Relaxed structures: amorphous SiO2/HfO2 with an oxide layer of 75% Ga and 25% Po

Each slab has the added oxide between SiO2 below and HfO2 above. Learned potentials melted, quenched and relaxed it. DFT then relaxed only its middle, for up to 12 steps.

A slab (Ga6Hf24O109Po2Si24), relaxed in r2SCAN:
165
Lattice="10.5 0 0 0 10.5 0 0 0 29" pbc="T T F"
O 1.396 0.926 5.333
O 4.021 1.155 5.375
O 2.792 8.955 5.38
O 6.609 2.054 5.529
O 0.823 3.657 5.639
Si 2.76 0.124 5.794
O 9.337 1.757 5.781
O 4.261 6.503 5.83
O 4.731 3.863 5.904
Si 0.438 2.083 6.024
Si 5.057 2.26 6.061
O 1.676 6.366 6.228
Si 2.963 7.455 6.211
O 9.622 5.495 6.44
Si 7.914 2.068 6.534
Si 0.707 5.04 6.577
Si 5.08 5.308 6.629
O 6.716 5.609 6.641
O 8.079 3.522 7.238
Si 8.201 5.135 7.21
O 2.84 0.066 7.413
O 0.707 1.94 7.606
O 7.493 1.018 7.725
O 5.08 1.998 7.674
O 3.342 8.028 7.688
O 5.368 9.921 7.988
O 1.086 4.467 8.089
O 4.499 5.243 8.158
Si 3.788 9.513 8.181
Si 6.01 0.874 8.403
O 8.447 5.785 8.667
Si 0.792 3.009 8.808
O 9.882 2.837 9.577
O 2.004 2.7 9.812
Si 4.592 5.357 9.758
O 5.724 1.213 9.924
O 3.975 9.467 9.859
Si 7.699 5.594 10.117
O 6.1 5.82 10.075
O 3.568 6.479 10.336
O 4.215 3.957 10.46
O 7.926 4.103 10.649
O 6.661 8.725 10.657
Si 8.889 2.812 10.86
O 7.946 1.461 11.013
O 1.617 8.131 11.003
O 9.52 9.031 11.034
Si 5.144 9.293 11.01
Si 2.911 3.184 11.06
O 8.293 6.727 11.108
Si 6.365 1.397 11.394
Si 8.1 8.299 11.414
Si 2.931 7.345 11.531
Si 0.504 9.072 11.767
O 1.161 0.019 11.937
O 5.624 0.025 12.044
O 3.372 1.944 11.982
O 2.079 4.214 11.982
O 4.223 8.345 12.05
O 9.711 2.886 12.182
O 6.025 2.683 12.263
O 2.525 6.543 12.864
Ga 2.213 1.001 13.021
O 7.864 8.573 12.999
O 0.282 8.422 13.231
Si 1.898 5.094 13.348
Ga 10.218 3.306 13.794
O 0.35 5.011 13.801
O 1.213 2.155 13.992
O 5.973 5.266 14.042
Po 5.338 3.33 14.09
O 3.635 0.227 14.407
Po 4.979 9.188 14.412
O 2.83 4.597 14.571
Si 7.97 8.818 14.597
O 7.184 2.92 14.682
Si 0.418 8.696 14.812
O 7.393 10.319 14.889
O 9.514 2.317 15.243
O 6.821 7.796 15.185
O 0.984 10.157 15.154
O 9.366 8.551 15.347
O 4.082 7.358 15.377
O 1.339 7.474 15.37
Hf 5.795 6.129 15.794
Hf 0.819 1.562 15.923
Hf 7.766 1.579 16.04
O 2.795 2.162 16.118
O 4.71 4.466 16.267
Si 2.648 7.348 16.294
Ga 4.08 0.906 16.365
O 5.592 1.964 16.394
Ga 2.677 4.086 16.375
O 5.078 9.734 16.4
O 0.907 3.524 16.974
O 2.699 5.949 17.157
O 2.692 8.682 17.166
O 10.144 0.842 17.364
O 6.819 5.374 17.39
O 7.624 2.767 17.722
O 7.389 0.173 17.768
Hf 5.745 3.598 17.829
O 7.274 7.963 17.988
Ga 6.079 9.346 17.974
O 3.573 0.544 18.128
O 10.378 5.787 18.126
O 3.666 3.682 18.431
O 4.665 7.346 18.516
O 0.072 8.873 18.511
Ga 8.756 8.861 18.572
Hf 0.142 3.871 18.805
Hf 3.405 8.994 18.968
Hf 0.216 0.553 19.232
Hf 3.562 5.792 19.169
O 1.502 2.213 19.33
Hf 7.391 6.134 19.275
Hf 7.573 1.476 19.36
O 5.612 2.204 19.405
Hf 3.482 1.917 19.503
O 9.418 2.247 19.497
Hf 0.308 7.028 19.486
O 2.303 7.415 19.621
O 5.29 9.712 19.639
O 5.533 5.011 19.685
O 8.726 4.749 19.773
O 1.702 4.877 19.805
O 8.8 10.267 19.829
O 8.825 7.461 19.889
O 1.963 10.136 19.885
O 0.137 0.831 21.421
O 3.647 0.831 21.423
O 7.136 0.831 21.424
O 0.141 6.082 21.42
O 3.645 6.08 21.422
O 7.139 6.081 21.422
O 3.643 3.55 21.612
O 0.141 3.551 21.61
O 7.145 3.551 21.614
O 0.137 8.802 21.624
O 3.64 8.801 21.621
O 7.135 8.8 21.622
Hf 1.893 4.665 21.898
Hf 5.393 4.668 21.898
Hf 8.892 4.665 21.9
Hf 1.889 9.913 21.905
Hf 5.388 9.918 21.91
Hf 8.885 9.914 21.907
Hf 0.139 2.078 23.004
Hf 3.641 2.079 23.005
Hf 7.141 2.08 23.007
Hf 0.138 7.325 23.01
Hf 3.639 7.326 23.01
Hf 7.135 7.325 23.011
O 1.889 0.779 23.377
O 5.389 0.783 23.386
O 8.886 0.78 23.38
O 1.89 3.221 23.423
O 5.391 3.225 23.425
O 8.893 3.223 23.429
O 1.889 6.026 23.376
O 5.39 6.028 23.38
O 8.889 6.028 23.378
O 1.889 8.469 23.433
O 5.386 8.472 23.439
O 8.885 8.469 23.434

A slab (Ga6Hf24O109Po2Si24), relaxed in r2SCAN:
165
Lattice="10.5 0 0 0 10.5 0 0 0 29" pbc="T T F"
O 1.267 0.123 5.389
O 0.49 7.967 5.493
O 6.557 0.323 5.583
O 2.345 2.781 5.561
O 9.202 10.196 5.63
O 3.813 0.568 5.701
O 9.549 5.747 5.882
Si 2.338 1.19 6.018
O 1.743 5.409 6.046
O 5.148 8.707 5.99
Si 0.176 9.542 5.961
O 7.135 4.186 6.207
Si 5.132 10.328 6.246
O 4.388 4.452 6.274
Si 0.481 6.482 6.279
O 7.004 6.656 6.303
Si 2.765 4.144 6.416
Si 7.849 10.387 6.514
Si 8.097 5.47 6.582
Si 6.256 7.944 6.921
Si 5.749 4.013 7.097
O 7.51 8.94 7.185
O 1.971 1.234 7.602
O 0.181 9.492 7.575
O 5.652 2.505 7.651
O 7.8 0.941 7.776
O 5.297 0.058 7.872
O 0.517 6.892 7.853
O 2.685 3.723 7.986
O 8.501 5.274 8.158
O 5.387 7.601 8.252
Si 6.307 1.23 8.423
O 5.978 4.854 8.488
Si 0.326 8.301 8.643
Si 2.272 2.344 8.732
Si 7.347 5.191 9.294
O 3.601 1.882 9.552
O 9.525 8.408 9.615
O 1.631 8.452 9.611
O 0.993 2.32 9.794
Si 5.665 7.397 9.854
O 6.576 1.358 9.963
O 7.074 6.607 10.001
O 7.718 4.147 10.418
O 4.407 6.608 10.473
O 5.978 8.676 10.842
O 2.386 0.056 10.926
Si 3.49 1.208 11.01
Si 1.888 9.047 11.112
Si 0.18 2.648 11.175
Si 9.699 8.107 11.2
O 10.158 6.595 11.32
O 9.095 2.272 11.373
O 0.254 4.205 11.365
Si 6.323 1.197 11.53
O 4.834 0.637 11.663
O 2.161 5.762 11.651
Si 7.996 3.461 11.846
Si 3.501 6.638 11.827
O 0.388 9.078 11.804
O 2.966 8.188 11.945
O 3.074 2.427 11.986
Si 0.625 5.574 12.105
O 8.379 8.329 12.074
O 7.245 0.046 12.209
O 6.649 2.601 12.221
Si 6.875 8.929 12.175
O 0.68 1.933 12.584
O 8.397 4.443 13.021
O 4.328 5.993 13.046
Si 2.195 1.956 13.262
O 6.297 8.539 13.61
O 2.476 0.472 13.712
O 0.397 5.671 13.691
Po 9.352 0.565 13.765
Ga 3.921 4.667 14.202
O 2.407 3.172 14.287
O 8.199 1.953 14.492
O 5.217 3.578 14.768
Po 9.091 5.404 14.914
O 1.845 8.508 15.071
O 8.584 9.882 15.231
O 2.632 5.404 15.304
Ga 1.878 10.264 15.291
O 0.159 0.73 15.389
Hf 6.799 8.854 15.528
O 5.984 0.422 15.741
Hf 6.538 2.489 15.688
Ga 1.694 3.876 15.844
Ga 1.688 6.931 15.839
O 10.367 3.97 15.978
O 7.889 7.251 15.956
O 7.809 4.062 16.147
O 10.405 6.635 16.329
O 2.816 0.759 16.457
O 5.256 8.634 16.792
Hf 4.492 0.127 17.148
Hf 9.346 0.353 17.077
O 7.877 1.895 17.445
O 5.253 2.394 17.429
O 2.538 3.29 17.369
O 2.447 6.546 17.523
O 7.929 9.308 17.548
Hf 9.158 7.519 17.744
Hf 9.123 3.675 17.799
O 4.983 5.631 17.757
O 0.063 9.487 17.809
O 10.393 1.871 18.016
Ga 4.139 7.417 17.971
O 3.208 9.119 17.96
Ga 4.229 3.942 18.12
O 8.353 5.661 18.081
O 0.316 4.229 18.892
O 5.45 0.296 18.971
Hf 1.542 2.447 19.022
O 0.243 7.335 19.1
Hf 1.629 9.122 19.124
Hf 6.636 2.087 19.169
Hf 6.589 5.721 19.152
Hf 1.53 5.839 19.189
O 5.565 7.547 19.243
Hf 6.766 9.235 19.251
O 2.241 0.577 19.521
O 5.617 3.896 19.451
O 8.094 3.623 19.557
O 2.86 4.045 19.642
O 8.059 7.608 19.614
O 7.951 0.459 19.702
O 2.79 7.448 19.765
O 1.592 2.229 21.29
O 6.838 2.234 21.295
O 1.583 5.733 21.293
O 6.835 5.728 21.28
O 1.585 9.223 21.295
O 6.838 9.224 21.288
O 4.116 2.227 21.488
O 9.364 2.231 21.483
O 4.109 5.728 21.482
O 9.362 5.731 21.492
O 4.113 9.226 21.483
O 9.363 9.232 21.496
Hf 3 0.477 21.774
Hf 8.251 0.481 21.779
Hf 2.999 3.978 21.773
Hf 8.248 3.981 21.773
Hf 2.995 7.478 21.777
Hf 8.25 7.48 21.773
Hf 0.335 2.23 22.872
Hf 5.584 2.228 22.878
Hf 0.333 5.73 22.881
Hf 5.586 5.727 22.865
Hf 0.336 9.229 22.882
Hf 5.584 9.225 22.87
O 1.629 0.48 23.245
O 6.877 0.477 23.246
O 1.628 3.981 23.245
O 6.878 3.985 23.245
O 6.877 7.474 23.241
O 4.438 0.476 23.301
O 9.689 0.486 23.307
O 4.437 3.979 23.299
O 9.686 3.978 23.302
O 1.627 7.48 23.255
O 4.437 7.478 23.297
O 9.685 7.481 23.307

A slab (Ga6Hf24O109Po2Si24), relaxed in r2SCAN:
165
Lattice="10.5 0 0 0 10.5 0 0 0 29" pbc="T T F"
O 7.506 3.908 5.193
O 5.923 6.235 5.383
O 10.264 2.8 5.471
Si 8.931 3.667 5.979
O 4.933 3.802 6.026
Si 6.281 4.722 5.954
O 3.517 6.931 6.012
O 5.306 8.948 6.025
O 1.143 0.468 6.101
O 2.437 2.69 6.107
Si 5.055 7.336 6.249
O 4.754 1.205 6.319
O 9.44 5.187 6.289
Si 0.943 2.064 6.386
O 1.452 8.335 6.507
Si 3.985 2.627 6.656
O 1.377 5.684 6.832
Si 2.263 7.018 7.015
Si 4.836 10.209 6.983
Si 1.723 9.815 7.086
O 8.547 2.899 7.362
O 6.855 5.044 7.444
O 3.308 9.922 7.411
Si 10.419 5.594 7.51
O 5.298 7.05 7.836
O 0.447 2.175 7.956
O 3.798 2.827 8.26
O 10.167 6.987 8.287
O 5.816 10.239 8.289
Si 6.586 6.3 8.428
Si 9.658 3 8.541
O 7.691 7.498 8.493
O 1.031 9.946 8.507
O 2.628 7.058 8.595
O 10.247 4.505 8.693
Si 9.065 7.499 9.35
O 5.99 2.067 9.489
Si 6.413 0.494 9.591
O 9.417 9.009 9.621
Si 4.448 2.53 9.672
O 7.977 0.435 9.801
O 6.347 5.587 9.9
Si 0.356 9.617 9.911
O 9.233 2.603 10.02
Si 2.678 7.817 10.024
O 3.679 9.091 9.957
O 3.588 1.318 10.319
O 4.48 3.822 10.639
O 1.288 8.468 10.583
O 0.007 0.434 10.775
Si 9.057 1.179 10.775
O 8.982 6.758 10.766
Si 4.035 10.343 10.877
O 5.66 10.41 10.925
Si 5.738 4.73 11.137
O 3.24 6.781 11.101
O 6.684 3.808 12.136
O 8.494 1.337 12.249
O 5.218 5.731 12.306
O 3.279 10.346 12.303
Si 9.328 6.938 12.362
O 0.372 6.44 12.541
Si 3.908 6.648 12.581
O 9.217 8.44 12.98
O 8.35 5.968 13.148
Ga 7.331 2.276 13.177
O 4.373 8.026 13.246
Po 3.773 1.788 13.516
O 2.784 5.936 13.512
O 1.78 2.17 13.591
Ga 7.043 4.979 13.765
Si 1.336 6.639 13.825
Ga 3.08 9.174 13.775
O 6.077 1.285 14.097
O 1.549 8.261 14.092
O 10.414 0.434 14.247
O 7.715 3.423 14.556
O 3.52 0.17 14.793
Si 0.761 1.686 14.786
Hf 9.455 9.335 14.766
O 5.932 5.749 14.963
O 0.689 5.979 15.125
O 10.27 2.848 15.258
O 3.815 2.606 15.373
O 8.52 7.627 15.608
Ga 6.542 0.968 15.894
O 8.002 10.283 15.959
O 1.642 1.148 16.076
Ga 9.83 6.424 16.181
Hf 6.753 6.887 16.282
Si 3.294 1.322 16.422
Hf 8.789 3.36 16.439
O 8.385 5.264 16.463
O 10.473 9.034 16.517
O 5.459 8.354 16.697
O 4.92 0.8 16.761
O 7.208 2.257 17.142
Po 4.609 4.041 17.428
O 3.064 2.589 17.616
O 2.984 0.222 17.808
O 6.038 5.712 17.811
O 0.148 6.16 17.822
O 10.025 0.728 17.954
O 10.194 3.508 17.962
Hf 1.123 9.782 17.972
O 2.992 5.219 18.078
Hf 4.758 9.561 18.106
Hf 8.553 9.757 18.058
O 6.641 10.342 18.33
O 7.938 7.771 18.408
O 2.562 8.342 18.435
Ga 1.168 4.546 18.489
O 5.069 2.996 19.124
O 10.214 8.826 19.137
Hf 6.706 1.667 19.398
Hf 2.996 1.685 19.509
Hf 10.037 2.03 19.503
Hf 6.508 6.68 19.519
Hf 3.216 6.803 19.502
Hf 9.881 6.924 19.476
O 4.979 8.059 19.469
O 8.232 2.857 19.625
O 1.449 3.078 19.702
O 8.416 0.345 19.935
O 1.388 0.457 19.875
O 4.699 0.489 19.92
O 4.806 5.613 20.044
O 8.304 5.784 20.016
O 1.281 5.911 19.965
O 3.07 1.63 21.624
O 6.571 1.634 21.624
O 10.071 1.629 21.625
O 3.069 6.877 21.608
O 6.567 6.881 21.607
O 10.073 6.878 21.611
O 3.07 4.348 21.809
O 10.074 4.348 21.807
O 6.572 4.352 21.811
O 3.07 9.602 21.815
O 6.572 9.606 21.819
O 10.07 9.602 21.815
Hf 1.32 0.216 22.107
Hf 4.82 0.216 22.106
Hf 8.322 0.218 22.108
Hf 1.323 5.464 22.09
Hf 4.82 5.464 22.09
Hf 8.324 5.464 22.088
Hf 3.071 2.879 23.206
Hf 6.572 2.882 23.206
Hf 10.073 2.882 23.206
Hf 3.069 8.123 23.197
Hf 6.57 8.124 23.197
Hf 10.07 8.126 23.198
O 1.324 1.583 23.583
O 4.822 1.582 23.582
O 8.322 1.584 23.583
O 1.321 4.026 23.625
O 4.82 4.025 23.622
O 8.324 4.027 23.621
O 1.324 6.828 23.567
O 4.819 6.827 23.565
O 8.319 6.829 23.561
O 1.318 9.27 23.628
O 4.819 9.268 23.627
O 8.321 9.27 23.63

A slab (Ga6Hf24O109Po2Si24), relaxed in r2SCAN:
165
Lattice="10.5 0 0 0 10.5 0 0 0 29" pbc="T T F"
O 0.204 5.249 5.312
O 2.096 7.242 5.446
O 9.776 2.42 5.567
O 7.091 1.838 5.713
O 10 7.893 5.668
O 7.37 8.236 5.651
O 4.869 7.239 5.782
O 8.949 10.359 5.776
Si 0.604 6.722 5.933
Si 10.411 3.842 6.149
Si 8.625 1.405 6.199
Si 8.78 8.806 6.249
O 4.255 3.054 6.317
Si 3.409 7.758 6.29
O 3.461 9.398 6.315
Si 6.324 7.329 6.503
Si 5.748 2.313 6.6
O 1.421 3.504 6.732
O 7.015 5.874 6.692
O 5.224 0.851 7.122
O 9.135 4.276 7.062
Si 2.862 2.906 7.239
Si 3.783 0.12 7.346
O 2.651 1.291 7.308
O 6.499 3.457 7.472
Si 7.624 4.631 7.516
O 0.657 6.54 7.55
O 8.755 1.414 7.842
O 3.221 7.095 7.769
O 8.639 8.682 7.898
O 6.136 8.044 7.967
Si 1.826 6.92 8.592
O 3.176 3.6 8.697
O 3.758 9.966 8.807
Si 7.291 8.768 8.857
O 7.843 4.937 9.08
O 7.026 10.352 9.105
O 1.581 8.418 9.211
Si 8.2 0.969 9.314
O 2.018 5.783 9.706
Si 2.795 9.264 9.895
O 7.761 2.362 10.002
Si 2.663 4.332 10.054
O 9.093 0.105 10.4
Si 7.927 3.942 10.353
O 7.648 8.291 10.365
O 1.458 3.43 10.664
O 3.531 8.136 10.865
O 2.262 10.431 10.901
O 9.368 4.22 11.031
O 3.93 4.617 11.058
O 6.627 4.345 11.226
Si 8.184 9.537 11.311
Si 0.246 3.694 11.739
Si 5.209 4.104 11.942
O 6.966 10.328 12.01
O 4.905 2.532 12.208
O 1.16 7.594 12.173
Si 2.763 7.81 12.259
Si 2.156 0.061 12.507
O 9.099 8.866 12.487
O 10.368 2.398 12.599
O 0.832 4.717 12.808
O 0.664 10.48 13.02
O 2.985 9.249 13.105
O 2.847 1.312 13.204
Ga 6.995 0.982 13.387
O 5.447 4.731 13.44
O 3.128 6.702 13.408
O 7.628 2.716 13.547
Ga 1.124 6.288 13.472
Si 4.28 1.959 13.598
Si 9.863 9.749 13.605
O 8.843 0.467 14.013
O 5.368 0.963 14.216
Hf 9.531 2.415 14.377
Ga 7.174 4.365 14.453
O 3.803 3.116 14.675
O 9.008 4.384 14.751
O 10.401 8.952 14.879
O 4.998 8.659 15.045
O 0.565 6.248 15.236
O 6.356 6.054 15.269
Po 3.099 8.341 15.311
Hf 4.708 4.804 15.518
O 0.636 3.047 15.62
Hf 6.686 8.005 15.872
O 6.288 3.555 15.954
Ga 10.316 4.703 16.118
Ga 10.196 7.69 16.12
O 7.593 9.793 16.113
O 3.553 6.401 16.209
O 8.519 1.905 16.3
O 2.819 10.113 16.334
O 8.501 7.107 16.366
Po 2.559 2.312 16.573
Si 8.073 0.491 17.056
O 3.462 4.091 17.182
O 8.93 4.687 17.509
O 0.83 7.758 17.575
Hf 7.426 3.191 17.711
O 0.96 4.843 17.675
O 6.122 7.752 17.708
O 1.26 1.222 17.891
O 6.78 1.16 17.877
Hf 2.552 6.129 18.049
O 9.223 0.207 18.144
O 6.417 4.888 18.082
O 3.823 1.313 18.161
O 3.297 8.108 18.213
Hf 7.854 6.47 18.315
Hf 2.579 10.066 18.346
O 8.688 8.251 18.744
O 9.059 2.795 19.173
Hf 10.35 4.439 19.338
O 4.057 5.977 19.338
Hf 5.391 0.92 19.405
Hf 10.393 1.242 19.369
Hf 10.41 7.903 19.436
Hf 5.032 8.066 19.426
Ga 5.42 4.776 19.632
O 6.125 2.913 19.722
O 9.266 6.086 19.707
O 3.978 9.892 19.749
O 1.312 6.292 19.827
O 0.995 9.801 19.758
O 1.08 2.883 19.931
O 6.404 9.733 19.881
O 6.486 6.488 19.966
O 5.244 1.075 21.532
O 10.496 1.076 21.53
O 5.244 4.576 21.533
O 10.495 4.575 21.528
O 5.245 8.074 21.529
O 10.494 8.081 21.53
O 2.523 1.08 21.725
O 7.773 1.073 21.73
O 2.523 4.579 21.727
O 7.771 4.572 21.727
O 2.522 8.081 21.722
O 7.772 8.076 21.728
Hf 1.409 2.829 22.013
Hf 6.657 2.822 22.016
Hf 1.409 6.33 22.01
Hf 6.658 6.324 22.015
Hf 1.406 9.83 22.011
Hf 6.658 9.825 22.016
Hf 3.992 1.076 23.116
Hf 9.246 1.074 23.118
Hf 3.994 4.577 23.118
Hf 9.245 4.574 23.114
Hf 3.992 8.078 23.113
Hf 9.245 8.077 23.116
O 0.04 2.828 23.486
O 2.847 2.829 23.542
O 5.289 2.825 23.49
O 8.098 2.825 23.544
O 0.041 6.329 23.483
O 2.849 6.33 23.537
O 5.291 6.329 23.489
O 8.1 6.324 23.538
O 0.036 9.83 23.486
O 2.842 9.829 23.541
O 5.283 9.825 23.484
O 8.094 9.826 23.549

A slab (Ga6Hf24O109Po2Si24), relaxed in r2SCAN:
165
Lattice="10.5 0 0 0 10.5 0 0 0 29" pbc="T T F"
O 7.592 0.254 5.397
O 5.003 0.852 5.387
O 8.409 8.034 5.402
O 10.147 10.115 5.623
O 2.281 0.068 5.674
O 4.732 4.597 5.837
O 7.334 5.437 5.774
O 6.743 2.852 5.943
Si 8.635 9.6 5.925
Si 6.46 1.243 6.057
O 3.147 2.494 6.141
O 2.041 4.934 6.111
Si 3.574 0.929 6.186
O 9.927 5.965 6.207
Si 8.407 6.592 6.233
Si 6.264 4.363 6.392
Si 3.355 4.049 6.525
Si 0.918 10.482 6.572
Si 0.693 5.272 6.978
O 0.814 1.424 7.294
O 8.428 9.501 7.534
O 6.341 0.931 7.65
O 0.218 3.897 7.643
O 3.861 0.274 7.661
O 7.872 6.981 7.725
O 5.873 8.886 7.841
O 0.94 9.397 7.776
O 6.105 4.55 8.024
O 3.555 4.084 8.151
O 1.153 6.205 8.206
Si 7.405 8.448 8.229
Si 5.293 10.36 8.302
Si 0.314 2.493 8.384
O 9.287 2.164 8.777
Si 4.897 4.13 9.065
Si 0.99 9.403 9.362
Si 0.807 6.56 9.729
O 1.251 2.589 9.756
O 7.402 8.251 9.831
O 2.525 9.359 9.781
O 0.21 8.073 9.864
O 5.026 10.266 9.881
O 0.148 0.133 9.967
Si 9.37 1.176 10.103
O 5.31 2.972 10.096
O 4.599 5.363 10.119
O 8.126 0.225 10.391
O 2.224 6.497 10.425
O 10.229 5.629 10.486
Si 3.908 9.348 10.615
O 4.418 7.844 10.853
Si 3.713 6.387 10.981
O 9.809 2.107 11.371
Si 0.878 2.57 11.37
Po 8.334 8.986 11.458
Si 5.374 2.727 11.721
O 6.458 1.613 11.938
O 1.015 4.029 12.034
O 3.539 10.022 12.004
O 3.901 2.197 12.127
Si 10.427 5.277 12.078
O 1.616 1.376 12.312
O 3.458 5.998 12.522
O 6.797 9.484 12.534
Si 3.199 0.905 12.732
O 5.556 4.018 12.742
O 9.038 4.78 12.698
O 0.392 6.639 12.829
O 9.153 0.045 13.178
Ga 7.285 0.755 13.288
O 7.657 2.45 14.113
Si 3.128 5.981 14.102
Ga 8.547 4.101 14.243
O 3.479 0.49 14.258
Po 0.241 0.679 14.338
Si 5.479 4.419 14.312
O 0.373 2.638 14.47
O 2.284 4.695 14.613
O 4.711 5.875 14.638
Ga 0.569 7.145 14.572
O 6.946 5.005 14.798
O 2.409 7.271 14.766
O 7.876 7.772 14.873
O 6.733 0.117 15.051
Ga 4.83 10.027 15.242
O 4.767 3.438 15.354
O 10.383 5.752 15.544
O 10.456 8.665 15.498
O 9.261 0.797 15.705
O 4.887 8.225 15.833
Hf 0.963 3.93 15.914
Hf 6.478 6.851 15.934
Hf 8.336 9.378 15.864
O 9.054 3.642 16.021
Hf 7.617 2.263 16.149
O 4.556 0.493 16.697
O 2.156 2.78 17.055
Ga 9.566 5.724 17.229
O 7.198 8.611 17.244
O 6.238 3.11 17.334
Hf 4.151 3.735 17.345
Ga 0.624 8.646 17.341
O 2.752 5.416 17.41
O 7.794 5.89 17.368
O 2.409 8.998 17.405
O 5.301 6.022 17.5
Hf 3.65 7.31 17.543
O 9.611 9.692 17.661
O 7.887 1.247 17.84
O 0.233 4.452 17.922
O 0.181 7.032 18.116
Hf 3.967 10.394 18.39
Si 9.163 0.519 18.547
O 4.021 2.08 18.579
O 4.853 8.53 18.652
O 10.398 1.486 18.768
Hf 1.761 2.116 19.065
Hf 6.684 5.417 19.113
Hf 1.473 5.62 19.15
Hf 6.74 9.021 19.207
Hf 6.092 2.332 19.252
O 5.086 4.161 19.273
O 5.679 0.313 19.392
O 2.777 7.064 19.441
O 2.46 0.356 19.639
O 7.663 3.762 19.648
O 2.349 3.89 19.711
O 7.483 7.236 19.714
O 8.278 10.408 19.751
O 1.343 2.039 21.322
O 6.592 2.042 21.333
O 1.341 5.543 21.326
O 6.588 5.545 21.339
O 1.339 9.034 21.322
O 6.586 9.038 21.335
O 3.872 2.038 21.523
O 9.119 2.04 21.527
O 3.871 5.538 21.52
O 9.117 5.54 21.527
O 3.868 9.036 21.528
O 9.115 9.035 21.531
Hf 2.759 0.287 21.805
Hf 8.007 0.288 21.817
Hf 2.757 3.788 21.805
Hf 8.005 3.788 21.82
Hf 2.754 7.286 21.808
Hf 8.001 7.288 21.821
Hf 0.097 2.036 22.91
Hf 5.342 2.037 22.917
Hf 0.091 5.537 22.913
Hf 5.336 5.537 22.92
Hf 0.095 9.034 22.912
Hf 5.34 9.036 22.92
O 1.39 0.284 23.276
O 4.195 0.288 23.339
O 6.637 0.289 23.288
O 9.45 0.288 23.339
O 1.39 3.783 23.279
O 4.193 3.79 23.336
O 6.636 3.785 23.294
O 9.449 3.79 23.341
O 1.39 7.289 23.286
O 4.193 7.284 23.339
O 6.636 7.292 23.299
O 9.448 7.285 23.343
